Relaxed structures from a DFT study of N on O's site next to interstitial H in HfSiO4 (I41/amd)

They can include metastable forms, forms that only their symmetry keeps from distorting, and reference structures, such as a clean host or a free molecule. Many lattices were held, and may come from another functional. Learned potentials proposed many of the starting structures, and made any amorphous part.

A supercell with the defect (1 H, 16 Hf, 1 N, 63 O and 16 Si atoms, charge +2), relaxed in r2SCAN:
97
Lattice="-6.5812 -6.5812 -5.9708 -6.5812 6.5812 5.9708 -6.5812 6.5812 -5.9708" pbc="T T T"
O -13.181 0.424 -10.769
Si -13.193 1.635 -9.687
O -14.415 1.636 -8.633
O -11.973 1.639 -8.638
Hf -9.902 1.652 -8.235
O -9.818 -2.857 -7.777
O -9.907 -0.419 -7.81
O -16.456 3.742 -7.811
O -9.839 3.728 -7.79
O -13.195 3.725 -7.143
Hf -13.215 1.636 -6.788
Si -9.88 -1.623 -6.721
Si -16.428 4.969 -6.735
Si -9.854 4.956 -6.723
O -11.138 1.767 -6.355
O -8.7 1.544 -6.21
O -17.649 4.949 -5.662
O -11.094 -1.662 -5.638
O -8.689 -1.554 -5.602
O -11.068 4.935 -5.641
O -15.225 4.957 -5.644
O -8.637 4.98 -5.648
Si -9.968 1.802 -5.268
Hf -6.572 -1.632 -5.217
Hf -13.151 4.934 -5.227
Hf -6.56 4.908 -5.225
O -13.316 0.388 -4.944
O -6.627 -3.723 -4.786
O -6.541 0.423 -4.809
O -13.102 2.844 -4.832
O -6.576 2.845 -4.811
O -13.156 7.004 -4.795
O -16.495 7.024 -4.168
O -10.434 0.569 -4.115
O -9.806 2.9 -4.114
O -9.893 7.029 -4.143
Si -13.131 1.565 -3.884
Hf -9.871 -1.73 -3.734
Si -6.514 1.636 -3.739
Hf -16.437 4.948 -3.743
Hf -9.859 4.989 -3.736
Si -13.186 8.213 -3.709
O -7.803 -1.613 -3.325
O -5.37 -1.645 -3.315
O -14.363 4.915 -3.319
O -11.933 4.909 -3.31
O -7.789 4.912 -3.33
O -5.353 4.882 -3.34
N -11.506 1.094 -3.192
H -11.711 0.215 -2.697
O -7.74 1.591 -2.667
O -5.313 1.653 -2.653
O -14.084 1.629 -2.599
O -14.406 8.216 -2.632
O -11.974 8.225 -2.627
Hf -3.265 1.66 -2.259
Si -6.569 4.903 -2.262
Si -6.587 -1.638 -2.239
Si -13.153 4.908 -2.236
Hf -9.908 8.236 -2.217
Hf -9.684 1.756 -2.14
O -9.809 -0.405 -1.867
O -3.271 -0.41 -1.833
O -9.88 3.757 -1.804
O -9.869 6.175 -1.822
O -6.564 -0.426 -1.155
O -13.119 3.686 -1.152
O -6.593 3.69 -1.173
O -13.176 6.125 -1.155
O -6.561 6.127 -1.209
O -13.195 10.292 -1.144
Hf -6.538 1.625 -0.714
Si -9.881 4.979 -0.731
Hf -13.178 8.203 -0.731
Hf -13.227 1.644 -0.612
O -11.098 1.664 -0.409
O -8.683 8.275 -0.359
O -2.094 1.645 -0.333
O -8.649 1.681 -0.293
O -4.499 1.654 -0.345
O -11.101 8.235 -0.308
O -8.666 4.925 0.333
O -11.091 4.977 0.344
Si -3.312 1.643 0.746
Si -9.916 1.661 0.739
Hf -6.602 4.892 0.708
Si -9.866 8.244 0.747
O -6.577 2.841 1.175
O -9.93 2.869 1.817
O -3.303 2.856 1.824
O -9.806 7.036 1.835
O -9.814 9.443 1.845
Hf -9.871 4.946 2.244
O -7.797 4.922 2.648
O -5.37 4.94 2.665
Si -6.602 4.909 3.738
O -6.506 6.168 4.781

A supercell with the defect (1 H, 16 Hf, 1 N, 63 O and 16 Si atoms, charge +2), relaxed in HSE06:
97
Lattice="-6.5812 -6.5812 -5.9708 -6.5812 6.5812 5.9708 -6.5812 6.5812 -5.9708" pbc="T T T"
O -13.184 0.429 -10.77
Si -13.194 1.637 -9.686
O -14.412 1.637 -8.629
O -11.975 1.639 -8.636
Hf -9.9 1.651 -8.235
O -9.824 -2.856 -7.781
O -9.904 -0.424 -7.81
O -16.458 3.742 -7.813
O -9.842 3.73 -7.793
O -13.194 3.73 -7.141
Hf -13.214 1.638 -6.789
Si -9.881 -1.626 -6.721
Si -16.43 4.968 -6.736
Si -9.856 4.955 -6.723
O -11.135 1.765 -6.36
O -8.704 1.552 -6.214
O -17.647 4.95 -5.66
O -11.092 -1.665 -5.636
O -8.692 -1.563 -5.6
O -11.067 4.936 -5.639
O -15.229 4.955 -5.643
O -8.641 4.977 -5.647
Si -9.969 1.806 -5.27
Hf -6.573 -1.629 -5.217
Hf -13.153 4.934 -5.227
Hf -6.561 4.909 -5.226
O -13.309 0.391 -4.949
O -6.627 -3.726 -4.787
O -6.547 0.427 -4.81
O -13.099 2.841 -4.836
O -6.575 2.844 -4.814
O -13.157 7.008 -4.798
O -16.494 7.026 -4.164
O -10.441 0.578 -4.117
O -9.809 2.9 -4.115
O -9.89 7.029 -4.142
Si -13.115 1.564 -3.886
Hf -9.872 -1.741 -3.733
Si -6.52 1.638 -3.739
Hf -16.439 4.947 -3.743
Hf -9.861 4.988 -3.737
Si -13.185 8.214 -3.709
O -7.802 -1.613 -3.328
O -5.375 -1.643 -3.317
O -14.362 4.917 -3.321
O -11.937 4.91 -3.311
O -7.789 4.912 -3.332
O -5.358 4.886 -3.343
N -11.485 1.087 -3.212
H -11.699 0.218 -2.708
O -7.742 1.598 -2.664
O -5.32 1.652 -2.651
O -14.06 1.628 -2.598
O -14.402 8.217 -2.63
O -11.975 8.224 -2.626
Hf -3.277 1.659 -2.26
Si -6.57 4.904 -2.262
Si -6.589 -1.636 -2.239
Si -13.154 4.909 -2.235
Hf -9.908 8.231 -2.214
Hf -9.683 1.759 -2.134
O -9.811 -0.409 -1.87
O -3.274 -0.413 -1.834
O -9.876 3.758 -1.803
O -9.87 6.17 -1.823
O -6.567 -0.426 -1.153
O -6.593 3.694 -1.17
O -13.177 6.124 -1.152
O -6.563 6.125 -1.207
O -13.121 3.692 -1.147
O -13.192 10.296 -1.144
Hf -6.538 1.626 -0.711
Si -9.881 4.978 -0.729
Hf -13.177 8.205 -0.731
Hf -13.231 1.646 -0.609
O -11.095 1.666 -0.408
O -8.685 8.27 -0.36
O -2.099 1.645 -0.338
O -8.653 1.679 -0.293
O -4.498 1.652 -0.345
O -11.098 8.232 -0.311
O -8.668 4.927 0.336
O -11.088 4.975 0.348
Si -3.312 1.64 0.745
Si -9.917 1.66 0.742
Hf -6.603 4.894 0.707
Si -9.866 8.242 0.748
O -6.577 2.84 1.174
O -9.928 2.865 1.821
O -3.302 2.85 1.826
O -9.812 7.039 1.84
O -9.817 9.438 1.848
Hf -9.871 4.945 2.246
O -7.794 4.926 2.648
O -5.372 4.945 2.663
Si -6.601 4.913 3.739
O -6.507 6.166 4.787

A supercell with the defect (1 H, 16 Hf, 1 N, 63 O and 16 Si atoms, charge +2), relaxed in PBEsol:
97
Lattice="-6.5812 -6.5812 -5.9708 -6.5812 6.5812 5.9708 -6.5812 6.5812 -5.9708" pbc="T T T"
O -13.179 0.422 -10.776
Si -13.193 1.636 -9.686
O -14.418 1.636 -8.624
O -11.97 1.639 -8.629
Hf -9.901 1.651 -8.235
O -9.814 -2.86 -7.789
O -9.908 -0.418 -7.821
O -16.458 3.742 -7.821
O -9.838 3.723 -7.799
O -13.198 3.723 -7.133
Hf -13.216 1.637 -6.786
Si -9.879 -1.624 -6.723
Si -16.429 4.97 -6.736
Si -9.854 4.954 -6.723
O -11.142 1.765 -6.364
O -8.698 1.539 -6.223
O -17.653 4.951 -5.653
O -11.095 -1.664 -5.629
O -8.685 -1.552 -5.595
O -11.069 4.93 -5.63
O -15.224 4.959 -5.636
O -8.635 4.98 -5.637
Si -9.968 1.803 -5.269
Hf -6.573 -1.631 -5.217
Hf -13.152 4.935 -5.226
Hf -6.56 4.91 -5.224
O -13.327 0.387 -4.952
O -6.627 -3.719 -4.793
O -6.54 0.422 -4.817
O -13.102 2.848 -4.84
O -6.578 2.849 -4.82
O -13.154 7.003 -4.805
O -16.496 7.021 -4.159
O -10.445 0.563 -4.11
O -9.801 2.897 -4.101
O -9.894 7.027 -4.133
Si -13.128 1.565 -3.88
Hf -9.87 -1.726 -3.736
Si -6.512 1.637 -3.738
Hf -16.438 4.947 -3.744
Hf -9.86 4.988 -3.734
Si -13.185 8.214 -3.71
O -7.806 -1.607 -3.335
O -5.368 -1.646 -3.323
O -14.366 4.92 -3.329
O -11.931 4.91 -3.32
O -7.792 4.914 -3.338
O -5.352 4.882 -3.349
N -11.502 1.081 -3.194
H -11.718 0.188 -2.69
O -7.739 1.589 -2.655
O -14.09 1.633 -2.589
O -5.309 1.656 -2.642
O -14.408 8.217 -2.623
O -11.972 8.226 -2.618
Hf -3.259 1.659 -2.259
Si -6.568 4.904 -2.261
Si -6.588 -1.637 -2.239
Si -13.153 4.91 -2.236
Hf -9.909 8.237 -2.218
Hf -9.688 1.754 -2.144
O -9.81 -0.401 -1.879
O -3.271 -0.409 -1.841
O -9.883 3.756 -1.814
O -9.867 6.177 -1.831
O -6.593 3.689 -1.163
O -6.558 6.13 -1.198
O -6.562 -0.424 -1.144
O -13.117 3.686 -1.142
O -13.177 6.129 -1.146
O -13.197 10.292 -1.135
Hf -6.538 1.626 -0.715
Si -9.881 4.98 -0.731
Hf -13.178 8.205 -0.731
Hf -13.222 1.646 -0.613
O -11.099 1.665 -0.419
O -4.498 1.656 -0.357
O -8.683 8.276 -0.37
O -2.09 1.645 -0.34
O -8.645 1.68 -0.3
O -11.105 8.234 -0.318
O -8.664 4.922 0.342
O -11.093 4.978 0.355
Si -3.312 1.643 0.746
Si -9.915 1.661 0.739
Hf -6.602 4.894 0.709
Si -9.868 8.243 0.746
O -6.574 2.845 1.167
O -9.93 2.87 1.827
O -3.303 2.859 1.834
O -9.807 7.032 1.844
O -9.814 9.444 1.853
Hf -9.872 4.945 2.244
O -7.799 4.921 2.637
O -5.368 4.949 2.656
Si -6.604 4.911 3.739
O -6.502 6.174 4.788

A supercell with the defect (1 H, 16 Hf, 1 N, 63 O and 16 Si atoms, charge +2), relaxed in RPBE:
97
Lattice="-6.5812 -6.5812 -5.9708 -6.5812 6.5812 5.9708 -6.5812 6.5812 -5.9708" pbc="T T T"
O -13.171 0.417 -10.768
Si -13.193 1.635 -9.688
O -14.422 1.629 -8.636
O -11.967 1.643 -8.639
Hf -9.902 1.652 -8.235
O -9.804 -2.862 -7.776
O -9.913 -0.414 -7.813
O -16.454 3.743 -7.813
O -9.825 3.719 -7.787
O -13.202 3.718 -7.142
Hf -13.217 1.635 -6.787
Si -9.877 -1.622 -6.722
Si -16.427 4.974 -6.737
Si -9.851 4.955 -6.723
O -11.144 1.774 -6.356
O -8.696 1.519 -6.203
O -17.656 4.95 -5.665
O -11.097 -1.664 -5.64
O -8.68 -1.54 -5.603
O -11.071 4.926 -5.642
O -15.219 4.963 -5.645
O -8.63 4.989 -5.646
Si -9.969 1.8 -5.267
Hf -6.571 -1.634 -5.218
Hf -13.15 4.934 -5.227
Hf -6.559 4.908 -5.224
O -13.341 0.384 -4.941
O -6.631 -3.717 -4.786
O -6.53 0.416 -4.808
O -6.588 2.85 -4.809
O -13.1 2.852 -4.822
O -13.153 6.998 -4.795
O -16.498 7.018 -4.171
O -10.456 0.556 -4.121
O -9.796 2.898 -4.109
O -9.902 7.027 -4.142
Si -13.143 1.565 -3.877
Hf -9.868 -1.719 -3.736
Si -6.511 1.634 -3.738
Hf -16.436 4.949 -3.743
Hf -9.859 4.991 -3.735
Si -13.186 8.212 -3.709
O -5.362 -1.655 -3.311
O -7.806 -1.602 -3.326
O -14.368 4.919 -3.319
O -11.926 4.91 -3.313
O -7.795 4.917 -3.325
O -5.346 4.873 -3.339
N -11.519 1.088 -3.184
H -11.727 0.204 -2.688
O -7.745 1.575 -2.669
O -5.304 1.659 -2.653
O -14.112 1.633 -2.596
O -14.413 8.214 -2.632
O -11.97 8.228 -2.626
Hf -3.252 1.66 -2.26
Si -6.566 4.903 -2.26
Si -6.586 -1.639 -2.238
Si -13.15 4.908 -2.238
Hf -9.91 8.242 -2.218
Hf -9.689 1.757 -2.143
O -9.805 -0.394 -1.869
O -3.274 -0.405 -1.833
O -9.891 3.756 -1.806
O -9.865 6.184 -1.82
O -6.555 -0.422 -1.154
O -13.108 3.677 -1.158
O -6.598 3.683 -1.174
O -13.175 6.129 -1.157
O -6.547 6.133 -1.207
O -13.202 10.286 -1.143
Hf -6.537 1.624 -0.716
Si -9.881 4.982 -0.731
Hf -13.181 8.201 -0.729
Hf -13.221 1.643 -0.615
O -11.102 1.665 -0.413
O -8.68 8.285 -0.362
O -2.086 1.64 -0.328
O -8.641 1.683 -0.291
O -4.501 1.663 -0.348
O -11.109 8.24 -0.307
O -8.659 4.918 0.33
O -11.094 4.982 0.346
Si -3.312 1.646 0.746
Si -9.916 1.662 0.738
Hf -6.599 4.89 0.71
Si -9.868 8.246 0.746
O -6.576 2.846 1.177
O -9.933 2.874 1.816
O -3.297 2.866 1.823
O -9.802 7.03 1.832
O -9.808 9.45 1.844
Hf -9.87 4.946 2.243
O -7.802 4.922 2.647
O -5.365 4.932 2.663
Si -6.602 4.906 3.738
O -6.499 6.176 4.775
